Relaxed structures from a DFT study of Pb on S's site in free-standing monolayer 2H-WS2

They can include metastable forms and reference structures, such as a clean host or a free molecule. Learned potentials proposed many of the starting structures, and made any amorphous part.

A slab (PbS71W36), relaxed in HSE06:
108
Lattice="18.9535 0 0 -9.4768 16.4142 0 0 0 19" pbc="T T F"
S 0.022 1.838 7.479
S 3.19 1.826 7.502
S 6.333 1.824 7.523
S 9.481 1.825 7.531
S 12.629 1.827 7.525
S 15.774 1.829 7.488
S -1.57 4.522 7.537
S 1.597 4.583 7.503
S 4.762 4.573 7.515
S 7.916 4.567 7.533
S 11.069 4.567 7.545
S -0.005 7.286 7.541
S 3.167 7.307 7.525
S 6.334 7.308 7.534
S 1.57 10.026 7.535
S 4.742 10.033 7.532
S 7.91 10.039 7.547
S -0.016 12.756 7.536
S 3.145 12.755 7.522
S 6.319 12.759 7.527
S -7.926 15.53 7.539
S -4.748 15.501 7.54
S -1.588 15.496 7.533
S 1.563 15.495 7.521
S 4.71 15.485 7.5
S 7.893 15.484 7.49
S 14.227 4.563 7.551
S -3.157 7.272 7.565
S 9.493 7.305 7.551
S 12.645 7.297 7.564
S -4.745 10.027 7.569
S -1.592 10.019 7.554
S 11.063 10.039 7.565
S -6.338 12.78 7.565
S -3.175 12.761 7.554
S 9.486 12.776 7.554
W 18.849 0.068 9.038
W 17.375 2.612 9.036
W 1.61 2.749 9.038
W 6.299 16.404 9.048
W 3.157 0.039 9.081
W 6.315 0.004 9.089
W 4.755 2.748 9.069
W 7.905 2.738 9.088
W 11.058 2.733 9.093
W 14.216 2.722 9.087
W 0.032 5.447 9.082
W 15.812 5.438 9.113
W 3.178 5.478 9.069
W 6.333 5.48 9.086
W 9.487 5.475 9.102
W 12.645 5.466 9.113
W -4.731 8.198 9.126
W -1.576 8.191 9.112
W 1.582 8.201 9.09
W 4.745 8.212 9.089
W 7.906 8.215 9.103
W 11.063 8.212 9.12
W -3.163 10.94 9.118
W -0.005 10.936 9.1
W 3.155 10.939 9.088
W 6.318 10.946 9.094
W -6.322 10.954 9.127
W 9.477 10.954 9.115
W -7.917 13.712 9.114
W -4.749 13.689 9.111
W -1.587 13.677 9.099
W 1.57 13.673 9.083
W 4.728 13.672 9.074
W 7.887 13.688 9.089
W -0.005 16.412 9.086
W 3.147 16.408 9.072
S 6.319 1.831 10.641
S 9.477 1.82 10.647
S 12.636 1.808 10.642
S 15.802 1.77 10.634
S 3.163 1.851 10.633
S -1.521 4.449 10.622
S 1.605 4.545 10.633
S 4.751 4.566 10.633
S 7.902 4.56 10.65
S 0.013 7.27 10.65
S 3.166 7.291 10.642
S 4.736 10.033 10.649
S 3.153 12.765 10.639
S 6.305 12.776 10.644
S -4.752 15.525 10.649
S -1.584 15.506 10.65
S 1.576 15.498 10.638
S 4.728 15.497 10.622
S 7.855 15.54 10.634
S -7.961 15.611 10.623
S 14.226 4.534 10.663
S 11.06 4.55 10.661
S -3.142 7.266 10.674
S 6.321 7.298 10.651
S 9.478 7.296 10.666
S 12.641 7.287 10.678
S -4.738 10.031 10.68
S -1.575 10.022 10.667
S 1.581 10.024 10.651
S 7.892 10.039 10.663
S 11.052 10.039 10.679
S -6.333 12.796 10.675
S -3.164 12.774 10.666
S -0.002 12.765 10.651
S 9.461 12.79 10.665
Pb 0.105 1.889 11.521

A slab (PbS71W36), relaxed in HSE06:
108
Lattice="18.9535 0 0 -9.4768 16.4142 0 0 0 19" pbc="T T F"
S 0.002 1.826 7.489
S 3.168 1.825 7.496
S 6.32 1.826 7.526
S 9.477 1.826 7.531
S 12.635 1.827 7.526
S 15.789 1.826 7.5
S -1.586 4.563 7.503
S 1.585 4.566 7.498
S 4.742 4.562 7.527
S 7.899 4.561 7.534
S 11.056 4.561 7.534
S 14.212 4.562 7.529
S -3.162 7.295 7.53
S 0 7.296 7.525
S 3.163 7.296 7.527
S 6.32 7.297 7.535
S 9.478 7.296 7.538
S 12.635 7.296 7.536
S -4.74 10.03 7.535
S -1.581 10.031 7.53
S 1.58 10.031 7.529
S 4.741 10.031 7.533
S 7.899 10.031 7.536
S 11.056 10.031 7.537
S -6.321 12.764 7.531
S -3.159 12.765 7.529
S 0 12.766 7.528
S 3.159 12.765 7.527
S 6.322 12.765 7.529
S 9.478 12.764 7.531
S -7.9 15.496 7.506
S -4.737 15.5 7.523
S -1.579 15.502 7.527
S 1.578 15.502 7.527
S 4.736 15.5 7.519
S 7.9 15.498 7.505
W 0 0.025 9.039
W -1.565 2.725 9.035
W 1.572 2.73 9.028
W 3.147 0.005 9.066
W 6.316 0.002 9.082
W 9.477 0 9.086
W 12.637 0.001 9.081
W 15.803 0.004 9.065
W 4.734 2.736 9.077
W 7.896 2.735 9.089
W 11.058 2.735 9.09
W 14.221 2.736 9.079
W -3.157 5.466 9.081
W -0.002 5.457 9.068
W 3.157 5.467 9.078
W 6.318 5.471 9.09
W 9.477 5.471 9.094
W 12.636 5.471 9.092
W -4.737 8.206 9.093
W -1.58 8.205 9.085
W 1.58 8.205 9.084
W 4.738 8.206 9.091
W 7.897 8.208 9.095
W 11.057 8.207 9.096
W -6.318 10.945 9.094
W -3.159 10.943 9.09
W 0 10.942 9.087
W 3.159 10.943 9.088
W 6.319 10.945 9.092
W 9.477 10.944 9.094
W -7.901 13.684 9.083
W -4.74 13.679 9.085
W -1.58 13.679 9.086
W 1.58 13.679 9.085
W 4.74 13.68 9.082
W 7.902 13.684 9.082
S 3.125 1.821 10.622
S 6.309 1.823 10.641
S 9.477 1.822 10.646
S 12.645 1.822 10.641
S 15.829 1.817 10.623
S -1.559 4.528 10.626
S 1.56 4.529 10.623
S 4.733 4.556 10.64
S 7.895 4.557 10.649
S 14.221 4.555 10.642
S -3.153 7.288 10.645
S 0.001 7.282 10.633
S 3.154 7.288 10.643
S -4.736 10.032 10.65
S -1.578 10.028 10.645
S 1.579 10.028 10.644
S 4.737 10.032 10.648
S -6.32 12.776 10.646
S -3.16 12.769 10.645
S 0.001 12.767 10.643
S 3.161 12.769 10.643
S 6.321 12.776 10.643
S 9.477 12.774 10.645
S -7.911 15.538 10.628
S -4.748 15.509 10.632
S -1.582 15.503 10.642
S 1.582 15.503 10.642
S 4.747 15.508 10.632
S 7.909 15.539 10.625
S 11.058 4.557 10.65
S 6.316 7.294 10.65
S 9.477 7.295 10.653
S 12.638 7.294 10.652
S 7.897 10.034 10.652
S 11.057 10.033 10.653
Pb -0.014 1.809 11.511

A slab (PbS71W36, charge -1, net moment 1 μB), relaxed in r2SCAN+rVV10:
108
Lattice="19.0199 0 0 -9.5099 16.4717 0 0 0 19" pbc="T T F"
S 3.194 1.825 7.54
S 15.832 1.822 7.536
S 1.59 4.59 7.545
S 4.741 15.547 7.546
S 7.914 15.552 7.54
S 0.009 1.838 7.564
S 6.352 1.828 7.552
S 9.513 1.829 7.557
S 12.674 1.828 7.554
S -1.577 4.565 7.558
S 4.766 4.582 7.55
S 7.934 4.578 7.559
S 11.1 4.578 7.564
S 14.269 4.577 7.564
S -3.168 7.314 7.571
S -0.001 7.315 7.565
S 3.173 7.328 7.556
S 6.347 7.328 7.561
S 9.517 7.326 7.568
S 12.685 7.323 7.573
S -4.756 10.066 7.575
S -1.588 10.061 7.569
S 1.581 10.064 7.562
S 4.756 10.068 7.561
S 7.93 10.072 7.567
S 11.099 10.072 7.574
S -6.345 12.818 7.572
S -3.174 12.807 7.568
S -0.006 12.805 7.562
S 3.163 12.805 7.557
S 6.339 12.809 7.558
S 9.513 12.818 7.568
S -7.929 15.571 7.558
S -4.755 15.555 7.56
S -1.586 15.551 7.558
S 1.577 15.55 7.554
W 3.177 0.019 9.117
W 6.344 -0.001 9.119
W 18.979 0.025 9.097
W 1.615 2.749 9.093
W 4.768 2.747 9.106
W 7.93 2.745 9.119
W 11.095 2.742 9.121
W 14.261 2.736 9.114
W 17.42 2.694 9.096
W -3.162 5.479 9.124
W 0.015 5.479 9.12
W 3.178 5.496 9.108
W 6.347 5.494 9.118
W 9.515 5.492 9.126
W 12.685 5.488 9.129
W -4.75 8.233 9.137
W -1.582 8.231 9.131
W 1.586 8.235 9.123
W 4.757 8.239 9.123
W 7.929 8.24 9.128
W 11.099 8.239 9.135
W -6.339 10.988 9.137
W -3.169 10.98 9.134
W -0.001 10.978 9.127
W 3.167 10.979 9.123
W 6.339 10.984 9.125
W 9.511 10.989 9.132
W -7.929 13.743 9.127
W -4.755 13.73 9.129
W -1.586 13.724 9.126
W 1.58 13.722 9.12
W 4.748 13.723 9.116
W 7.918 13.733 9.119
W -0.002 16.468 9.119
W 3.162 16.466 9.113
W 6.325 16.468 9.106
S 3.172 1.841 10.678
S 6.342 1.831 10.679
S 9.511 1.827 10.682
S 12.68 1.822 10.679
S 15.854 1.807 10.681
S -1.563 4.524 10.672
S 1.595 4.557 10.676
S 4.76 4.576 10.671
S 7.928 4.575 10.683
S 11.098 4.571 10.687
S 14.272 4.563 10.683
S -3.161 7.307 10.693
S 0.006 7.309 10.685
S 3.171 7.317 10.682
S 6.342 7.322 10.685
S 9.512 7.321 10.691
S 12.684 7.317 10.695
S -4.753 10.067 10.698
S -1.582 10.062 10.693
S 1.585 10.062 10.687
S 4.754 10.067 10.686
S 7.924 10.072 10.69
S 11.094 10.072 10.697
S -6.345 12.828 10.694
S -3.17 12.814 10.692
S 0 12.81 10.687
S 3.166 12.81 10.682
S 6.335 12.819 10.683
S 9.505 12.828 10.687
S -7.949 15.608 10.672
S -4.756 15.565 10.682
S -1.585 15.557 10.684
S 1.582 15.553 10.681
S 4.747 15.553 10.674
S 7.911 15.584 10.679
Pb 0.034 1.86 11.464

A slab (PbS71W36, charge -1, net moment 1 μB), relaxed in HSE06:
108
Lattice="18.9535 0 0 -9.4768 16.4142 0 0 0 19" pbc="T T F"
S 3.182 1.82 7.542
S 6.329 1.821 7.549
S 15.777 1.816 7.538
S 1.585 4.573 7.548
S 4.75 4.567 7.548
S 4.724 15.494 7.544
S 7.886 15.498 7.541
S 0.009 1.832 7.569
S 9.479 1.822 7.553
S 12.63 1.822 7.551
S -1.571 4.547 7.561
S 7.906 4.562 7.555
S 11.062 4.562 7.56
S 14.22 4.561 7.563
S -3.156 7.287 7.568
S -0.001 7.286 7.565
S 3.161 7.302 7.553
S 6.324 7.303 7.556
S 9.483 7.301 7.563
S 12.641 7.298 7.568
S -4.74 10.03 7.571
S -1.583 10.025 7.566
S 1.575 10.028 7.558
S 4.739 10.033 7.557
S 7.902 10.038 7.562
S 11.059 10.037 7.569
S -6.324 12.774 7.568
S -3.164 12.763 7.564
S -0.007 12.76 7.558
S 3.151 12.76 7.553
S 6.316 12.766 7.555
S 9.479 12.775 7.566
S -7.904 15.518 7.559
S -4.741 15.502 7.559
S -1.581 15.497 7.555
S 1.571 15.496 7.551
W 3.165 0.02 9.113
W 6.321 -0.001 9.111
W 18.913 0.021 9.095
W 1.613 2.741 9.094
W 4.754 2.738 9.1
W 7.903 2.735 9.11
W 11.056 2.733 9.113
W 14.209 2.727 9.109
W 17.356 2.685 9.096
W -3.152 5.46 9.119
W 0.015 5.459 9.118
W 3.168 5.478 9.103
W 6.326 5.476 9.109
W 9.482 5.473 9.116
W 12.639 5.47 9.12
W -4.734 8.205 9.127
W -1.577 8.202 9.124
W 1.58 8.206 9.116
W 4.74 8.211 9.114
W 7.901 8.212 9.118
W 11.06 8.211 9.124
W -6.318 10.949 9.127
W -3.159 10.942 9.125
W -0.002 10.94 9.119
W 3.155 10.941 9.114
W 6.316 10.946 9.116
W 9.477 10.95 9.123
W -7.902 13.694 9.121
W -4.74 13.682 9.121
W -1.581 13.676 9.117
W 1.574 13.674 9.111
W 4.73 13.675 9.108
W 7.889 13.684 9.112
W -0.002 16.411 9.111
W 3.15 16.409 9.106
W 6.3 16.41 9.101
S 3.169 1.835 10.67
S 6.322 1.825 10.666
S 9.477 1.821 10.669
S 12.633 1.816 10.667
S 15.792 1.8 10.672
S -1.561 4.513 10.665
S 1.595 4.547 10.669
S 14.219 4.548 10.672
S 4.746 4.562 10.66
S 7.901 4.56 10.669
S 11.058 4.556 10.674
S -3.152 7.283 10.682
S 0.006 7.285 10.674
S 3.162 7.293 10.67
S 6.32 7.297 10.671
S 9.478 7.296 10.676
S 12.638 7.293 10.681
S -4.738 10.032 10.683
S -1.578 10.027 10.68
S 1.579 10.028 10.674
S 4.737 10.032 10.672
S 7.895 10.036 10.676
S 11.055 10.036 10.682
S -6.323 12.781 10.681
S -3.159 12.769 10.679
S -0.001 12.765 10.674
S 3.154 12.765 10.669
S 6.311 12.772 10.67
S 9.471 12.78 10.675
S -7.92 15.549 10.664
S -4.739 15.511 10.67
S -1.58 15.502 10.671
S 1.575 15.499 10.668
S 4.727 15.497 10.662
S 7.878 15.525 10.669
Pb 0.036 1.855 11.462

A slab (PbS71W36, charge -2), relaxed in r2SCAN+rVV10:
108
Lattice="19.0199 0 0 -9.5099 16.4717 0 0 0 19" pbc="T T F"
S 0.001 1.83 7.634
S 3.177 1.818 7.579
S 6.343 1.826 7.576
S 9.511 1.828 7.577
S 12.678 1.826 7.576
S 15.845 1.818 7.58
S -1.577 4.587 7.58
S 1.578 4.586 7.58
S 4.753 4.574 7.578
S 7.925 4.573 7.578
S 11.096 4.573 7.578
S 14.268 4.574 7.578
S -3.167 7.325 7.576
S 0 7.323 7.577
S 3.168 7.325 7.576
S 6.338 7.321 7.579
S 9.51 7.321 7.579
S 12.683 7.321 7.579
S -4.753 10.067 7.577
S -1.583 10.069 7.576
S 1.584 10.069 7.576
S 4.753 10.067 7.577
S 7.924 10.068 7.579
S 11.097 10.068 7.579
S -6.335 12.811 7.576
S -3.166 12.811 7.576
S 0 12.811 7.575
S 3.167 12.811 7.576
S 6.335 12.811 7.576
S 9.51 12.814 7.578
S -7.911 15.557 7.58
S -4.752 15.555 7.577
S -1.582 15.554 7.576
S 1.583 15.554 7.576
S 4.753 15.555 7.577
S 7.912 15.557 7.58
W 4.76 2.738 9.134
W 7.926 2.741 9.14
W 11.095 2.741 9.14
W 14.261 2.738 9.134
W 1.601 2.753 9.143
W 17.42 2.754 9.143
W -3.166 5.497 9.134
W 0 5.5 9.146
W 3.167 5.497 9.134
W 6.339 5.489 9.138
W 9.51 5.489 9.14
W 12.682 5.489 9.138
W -4.751 8.238 9.14
W -1.583 8.243 9.139
W 1.584 8.243 9.139
W 4.752 8.238 9.14
W 7.924 8.236 9.14
W 11.097 8.236 9.14
W -6.336 10.982 9.14
W -3.167 10.983 9.139
W 0 10.984 9.139
W 3.167 10.983 9.139
W 6.336 10.982 9.14
W 9.51 10.983 9.138
W -7.916 13.726 9.134
W -4.747 13.724 9.139
W -1.582 13.725 9.139
W 1.583 13.725 9.139
W 4.748 13.724 9.139
W 7.917 13.726 9.134
W -6.331 16.467 9.146
W -3.164 16.466 9.139
W 0 16.468 9.139
W 3.165 16.466 9.139
W 6.332 16.466 9.146
W 9.51 16.453 9.143
S 3.163 1.828 10.709
S 6.34 1.825 10.701
S 9.511 1.827 10.701
S 12.681 1.825 10.701
S 15.858 1.828 10.709
S -1.579 4.569 10.709
S 1.579 4.569 10.709
S 4.75 4.572 10.694
S 7.924 4.574 10.7
S 11.097 4.573 10.7
S 14.271 4.572 10.694
S -3.165 7.322 10.701
S 0 7.329 10.703
S 3.166 7.322 10.701
S 6.338 7.32 10.7
S 9.51 7.321 10.701
S 12.683 7.32 10.7
S -4.752 10.067 10.702
S -1.583 10.069 10.702
S 1.584 10.069 10.702
S 4.753 10.067 10.702
S 7.925 10.068 10.7
S 11.096 10.068 10.7
S -6.336 12.814 10.701
S -3.166 12.811 10.702
S 0 12.811 10.702
S 3.167 12.81 10.702
S 6.337 12.814 10.701
S 9.51 12.817 10.694
S -7.927 15.565 10.708
S -4.747 15.552 10.703
S -1.582 15.554 10.702
S 1.583 15.554 10.702
S 4.748 15.552 10.703
S 7.927 15.564 10.709
Pb 0.001 1.83 11.425

A slab (PbS71W36, charge -2), relaxed in HSE06:
108
Lattice="18.9535 0 0 -9.4768 16.4142 0 0 0 19" pbc="T T F"
S 0 1.824 7.645
S 3.164 1.812 7.586
S 6.32 1.819 7.576
S 9.477 1.821 7.576
S 12.634 1.819 7.576
S 15.79 1.812 7.586
S -1.572 4.57 7.586
S 1.571 4.569 7.586
S 4.736 4.558 7.578
S 7.897 4.557 7.576
S 11.057 4.557 7.576
S 14.218 4.558 7.579
S -3.156 7.299 7.576
S 0 7.295 7.581
S 3.156 7.299 7.576
S 6.315 7.296 7.576
S 9.477 7.295 7.576
S 12.638 7.296 7.576
S -4.736 10.032 7.576
S -1.578 10.033 7.576
S 1.578 10.033 7.576
S 4.736 10.032 7.576
S 7.896 10.033 7.576
S 11.058 10.033 7.576
S -6.313 12.767 7.576
S -3.156 12.767 7.576
S 0 12.766 7.575
S 3.156 12.767 7.576
S 6.313 12.767 7.576
S 9.477 12.769 7.579
S -7.885 15.504 7.586
S -4.739 15.502 7.581
S -1.578 15.5 7.576
S 1.578 15.5 7.576
S 4.739 15.502 7.581
S 7.884 15.504 7.586
W 1.6 2.746 9.148
W 4.746 2.73 9.132
W 7.899 2.732 9.134
W 11.055 2.732 9.134
W 14.208 2.73 9.132
W 17.355 2.747 9.148
W -3.158 5.48 9.132
W 0 5.481 9.147
W 3.158 5.48 9.132
W 6.318 5.471 9.132
W 9.477 5.47 9.132
W 12.636 5.471 9.132
W -4.736 8.21 9.134
W -1.578 8.214 9.135
W 1.578 8.214 9.135
W 4.736 8.21 9.134
W 7.897 8.207 9.132
W 11.057 8.208 9.132
W -6.314 10.943 9.134
W -3.156 10.944 9.134
W 0 10.946 9.134
W 3.156 10.944 9.134
W 6.314 10.943 9.134
W 9.477 10.943 9.132
W -7.889 13.675 9.132
W -4.731 13.676 9.135
W -1.577 13.677 9.134
W 1.577 13.677 9.134
W 4.732 13.676 9.136
W 7.889 13.675 9.132
W -6.309 16.41 9.147
W -3.153 16.409 9.135
W 0 16.411 9.134
W 3.153 16.409 9.136
W 6.31 16.409 9.148
W 9.476 16.392 9.148
S 3.161 1.823 10.706
S 6.32 1.82 10.693
S 9.477 1.821 10.692
S 12.634 1.82 10.693
S 15.793 1.823 10.706
S -1.579 4.561 10.706
S 1.579 4.561 10.706
S 4.737 4.558 10.686
S 7.897 4.558 10.689
S 11.057 4.558 10.689
S 14.217 4.558 10.686
S -3.157 7.299 10.693
S 0 7.306 10.696
S 3.157 7.299 10.693
S 6.317 7.295 10.689
S 9.477 7.295 10.689
S 12.637 7.295 10.689
S -4.736 10.032 10.691
S -1.578 10.035 10.693
S 1.579 10.035 10.693
S 4.736 10.032 10.692
S 7.897 10.031 10.689
S 11.057 10.032 10.689
S -6.313 12.767 10.693
S -3.155 12.765 10.693
S 0 12.766 10.693
S 3.155 12.765 10.694
S 6.314 12.766 10.693
S 9.477 12.768 10.686
S -7.896 15.502 10.705
S -4.729 15.497 10.696
S -1.576 15.499 10.693
S 1.576 15.499 10.693
S 4.73 15.497 10.697
S 7.896 15.501 10.707
Pb 0 1.824 11.425

A slab (PbS71W36, charge +2), relaxed in HSE06:
108
Lattice="18.9535 0 0 -9.4768 16.4142 0 0 0 19" pbc="T T F"
S 0 1.822 7.325
S 3.167 1.844 7.422
S 15.786 1.844 7.421
S -1.603 4.556 7.421
S 1.604 4.556 7.422
S -7.914 15.485 7.423
S 7.915 15.484 7.423
S 6.317 1.834 7.49
S 9.477 1.83 7.499
S 12.637 1.834 7.49
S 4.747 4.564 7.49
S 7.9 4.563 7.504
S 11.054 4.563 7.504
S 14.207 4.564 7.49
S -3.169 7.288 7.49
S 0 7.3 7.472
S 3.169 7.288 7.491
S 6.322 7.295 7.504
S 9.477 7.295 7.509
S 12.631 7.295 7.504
S -4.745 10.027 7.499
S -1.583 10.029 7.488
S 1.584 10.029 7.488
S 4.745 10.027 7.5
S 7.9 10.027 7.504
S 11.054 10.027 7.504
S -6.328 12.761 7.49
S -3.162 12.763 7.488
S 0 12.766 7.489
S 3.162 12.763 7.488
S 6.328 12.761 7.49
S 9.477 12.756 7.49
S -4.735 15.499 7.472
S -1.579 15.506 7.488
S 1.579 15.506 7.488
S 4.735 15.499 7.472
W 0 0.061 8.922
W -1.525 2.705 8.916
W 1.526 2.705 8.917
W 3.125 0.018 8.991
W 6.31 0.005 9.04
W 12.644 0.005 9.04
W 15.829 0.018 8.991
W 4.719 2.739 9.04
W 14.235 2.739 9.04
W 0.001 5.433 8.99
W 3.154 5.452 9.041
W 15.8 5.453 9.041
W -1.581 8.197 9.041
W 1.581 8.197 9.041
W 0 10.938 9.046
W -4.747 13.682 9.04
W -1.583 13.68 9.045
W 1.583 13.68 9.045
W 4.748 13.681 9.04
W 7.91 13.693 9.04
W 11.044 13.693 9.04
W 9.477 0.002 9.05
W 7.893 2.737 9.059
W 11.061 2.737 9.059
W 6.318 5.471 9.062
W 9.477 5.471 9.067
W 12.636 5.471 9.062
W 4.738 8.202 9.06
W 7.897 8.207 9.068
W 11.056 8.207 9.068
W 14.216 8.202 9.059
W -3.161 10.941 9.051
W 3.162 10.941 9.051
W 6.322 10.946 9.059
W 9.477 10.943 9.062
W 12.631 10.946 9.059
S 3.067 1.815 10.547
S 15.887 1.814 10.547
S -1.524 4.484 10.548
S 1.525 4.484 10.549
S -7.937 15.585 10.548
S 7.937 15.585 10.548
S 6.297 1.821 10.604
S 9.477 1.821 10.615
S 12.657 1.821 10.604
S 4.728 4.552 10.607
S 7.894 4.555 10.624
S 11.06 4.555 10.624
S 14.226 4.552 10.607
S -3.147 7.278 10.605
S 0 7.257 10.577
S 3.148 7.278 10.605
S 6.314 7.293 10.624
S 9.477 7.295 10.628
S 12.64 7.293 10.624
S -4.737 10.032 10.615
S -1.577 10.022 10.603
S 1.578 10.022 10.604
S 4.737 10.032 10.615
S 7.897 10.035 10.624
S 11.057 10.036 10.624
S -6.327 12.785 10.604
S -3.165 12.772 10.603
S 0 12.766 10.602
S 3.166 12.772 10.603
S 6.327 12.785 10.605
S 9.477 12.78 10.607
S -4.772 15.521 10.577
S -1.588 15.504 10.603
S 1.588 15.504 10.603
S 4.772 15.521 10.577
Pb -0.016 1.918 11.675

A slab (PbS71W36, charge +2), relaxed in HSE06:
108
Lattice="18.9535 0 0 -9.4768 16.4142 0 0 0 19" pbc="T T F"
S -0.002 1.827 7.321
S 3.168 1.847 7.419
S 15.789 1.849 7.417
S -1.602 4.551 7.417
S 1.602 4.554 7.417
S -7.909 15.482 7.417
S 7.911 15.485 7.416
S 6.317 1.836 7.486
S 9.478 1.831 7.494
S 12.638 1.835 7.484
S 4.748 4.563 7.485
S 7.9 4.563 7.499
S 11.055 4.563 7.498
S 14.207 4.563 7.484
S -3.167 7.288 7.483
S 0 7.297 7.465
S 3.168 7.288 7.483
S 6.323 7.294 7.498
S 9.478 7.294 7.504
S 12.632 7.294 7.498
S -4.744 10.026 7.493
S -1.583 10.029 7.481
S 1.584 10.029 7.481
S 4.746 10.027 7.493
S 7.901 10.027 7.498
S 11.055 10.026 7.498
S -6.328 12.761 7.485
S -3.162 12.763 7.482
S 0.001 12.766 7.482
S 3.163 12.764 7.481
S 6.329 12.762 7.484
S 9.478 12.756 7.484
S -4.732 15.5 7.466
S -1.578 15.507 7.482
S 1.579 15.506 7.481
S 4.736 15.501 7.466
W 0.002 0.063 8.908
W -1.529 2.706 8.92
W 1.526 2.703 8.915
W 3.13 0.018 8.985
W 6.312 0.006 9.036
W 9.478 0.002 9.045
W 12.644 0.006 9.034
W 15.828 0.021 8.986
W 4.721 2.74 9.037
W 14.235 2.739 9.034
W 0 5.432 8.986
W 3.152 5.452 9.034
W 15.802 5.453 9.033
W -1.58 8.197 9.033
W 1.581 8.196 9.034
W -3.16 10.941 9.044
W 0.001 10.938 9.039
W 3.162 10.941 9.044
W -4.746 13.682 9.035
W -1.582 13.68 9.039
W 1.584 13.68 9.039
W 4.748 13.683 9.034
W 7.911 13.693 9.034
W 11.043 13.69 9.036
W 7.894 2.738 9.055
W 11.062 2.738 9.053
W 6.318 5.471 9.057
W 9.478 5.471 9.062
W 12.637 5.47 9.055
W 4.738 8.201 9.053
W 7.898 8.207 9.062
W 11.057 8.206 9.062
W 14.217 8.201 9.052
W 6.323 10.945 9.053
W 9.477 10.942 9.057
W 12.633 10.944 9.054
S 3.069 1.812 10.546
S 15.886 1.817 10.543
S -1.529 4.484 10.542
S 1.528 4.484 10.542
S -7.93 15.586 10.543
S 7.936 15.586 10.542
S 6.3 1.822 10.6
S 9.479 1.821 10.61
S 12.657 1.822 10.599
S 4.727 4.555 10.603
S 7.895 4.556 10.619
S 11.061 4.556 10.618
S 14.229 4.553 10.601
S -3.146 7.277 10.598
S 0 7.255 10.571
S 3.147 7.277 10.598
S 6.314 7.294 10.618
S 9.478 7.295 10.623
S 12.642 7.293 10.617
S -4.735 10.03 10.609
S -1.576 10.021 10.597
S 1.578 10.021 10.596
S 4.737 10.031 10.608
S 7.896 10.035 10.618
S 11.058 10.034 10.618
S -6.325 12.783 10.599
S -3.164 12.772 10.597
S 0.001 12.766 10.596
S 3.167 12.773 10.597
S 6.327 12.785 10.598
S 9.476 12.778 10.602
S -4.769 15.52 10.572
S -1.586 15.504 10.598
S 1.589 15.504 10.597
S 4.772 15.522 10.571
Pb 0.118 1.665 11.679

A slab (PbS71W36, charge +1, net moment 1 μB), relaxed in HSE06:
108
Lattice="18.9535 0 0 -9.4768 16.4142 0 0 0 19" pbc="T T F"
S -0.01 1.836 7.412
S 3.178 1.837 7.458
S 6.325 1.83 7.508
S 9.475 1.827 7.516
S 12.625 1.827 7.506
S 15.768 1.83 7.457
S 1.588 4.544 7.488
S -1.595 4.571 7.467
S 4.74 4.568 7.525
S 7.894 4.567 7.529
S 11.046 4.567 7.522
S 14.2 4.57 7.505
S -3.166 7.298 7.516
S 0.004 7.29 7.52
S 3.164 7.282 7.538
S 6.317 7.3 7.544
S 9.469 7.303 7.539
S 12.626 7.304 7.526
S -4.744 10.031 7.526
S -1.576 10.025 7.522
S 1.589 10.022 7.533
S 4.746 10.027 7.547
S 7.896 10.035 7.547
S 11.048 10.035 7.537
S -6.326 12.762 7.519
S -3.155 12.757 7.513
S 0.008 12.758 7.521
S 3.169 12.759 7.531
S 6.334 12.77 7.539
S 9.472 12.768 7.535
S -7.909 15.489 7.468
S -4.724 15.492 7.491
S -1.571 15.497 7.508
S 1.582 15.497 7.515
S 4.74 15.496 7.511
S 7.919 15.505 7.489
W 3.154 0.009 9.025
W 15.811 0.027 9.041
W 0.039 0.075 8.989
W 1.565 2.661 8.985
W 17.367 2.719 8.978
W -0.01 5.436 9.047
W 6.321 -0.001 9.059
W 9.479 -0.001 9.071
W 12.639 0.004 9.067
W 4.735 2.731 9.064
W 7.896 2.736 9.078
W 11.055 2.738 9.075
W 14.213 2.741 9.053
W 3.151 5.445 9.084
W 6.316 5.469 9.094
W 9.473 5.473 9.09
W 12.629 5.475 9.077
W 15.789 5.463 9.059
W -1.581 8.196 9.076
W 1.58 8.193 9.088
W 4.736 8.2 9.104
W 7.895 8.21 9.105
W 11.053 8.212 9.095
W 14.213 8.205 9.083
W -6.32 10.947 9.087
W -3.158 10.939 9.079
W 0.003 10.935 9.084
W 3.162 10.939 9.096
W 6.323 10.95 9.106
W 9.477 10.95 9.101
W -7.9 13.694 9.076
W -4.738 13.678 9.065
W -1.577 13.676 9.071
W 1.585 13.677 9.08
W 4.748 13.684 9.085
W 7.913 13.704 9.09
S 3.125 1.796 10.596
S 6.311 1.815 10.625
S 9.477 1.82 10.633
S 12.644 1.827 10.624
S 15.825 1.83 10.595
S -1.568 4.505 10.595
S 1.53 4.464 10.597
S 4.732 4.541 10.64
S 7.896 4.552 10.647
S 11.057 4.556 10.64
S 14.214 4.555 10.622
S -3.157 7.279 10.631
S -0.006 7.26 10.624
S 12.637 7.293 10.644
S -4.736 10.031 10.641
S -1.58 10.021 10.637
S 1.576 10.021 10.647
S -6.316 12.784 10.634
S -3.159 12.77 10.629
S 0 12.766 10.635
S 3.163 12.774 10.645
S 9.485 12.788 10.649
S -4.749 15.511 10.604
S -1.582 15.502 10.625
S 1.585 15.506 10.631
S 4.759 15.524 10.618
S -7.898 15.571 10.596
S 7.942 15.602 10.597
S 3.147 7.269 10.65
S 6.315 7.289 10.661
S 9.478 7.294 10.656
S 4.738 10.031 10.66
S 7.9 10.038 10.664
S 11.061 10.037 10.654
S 6.329 12.792 10.651
Pb -0.032 1.875 11.588
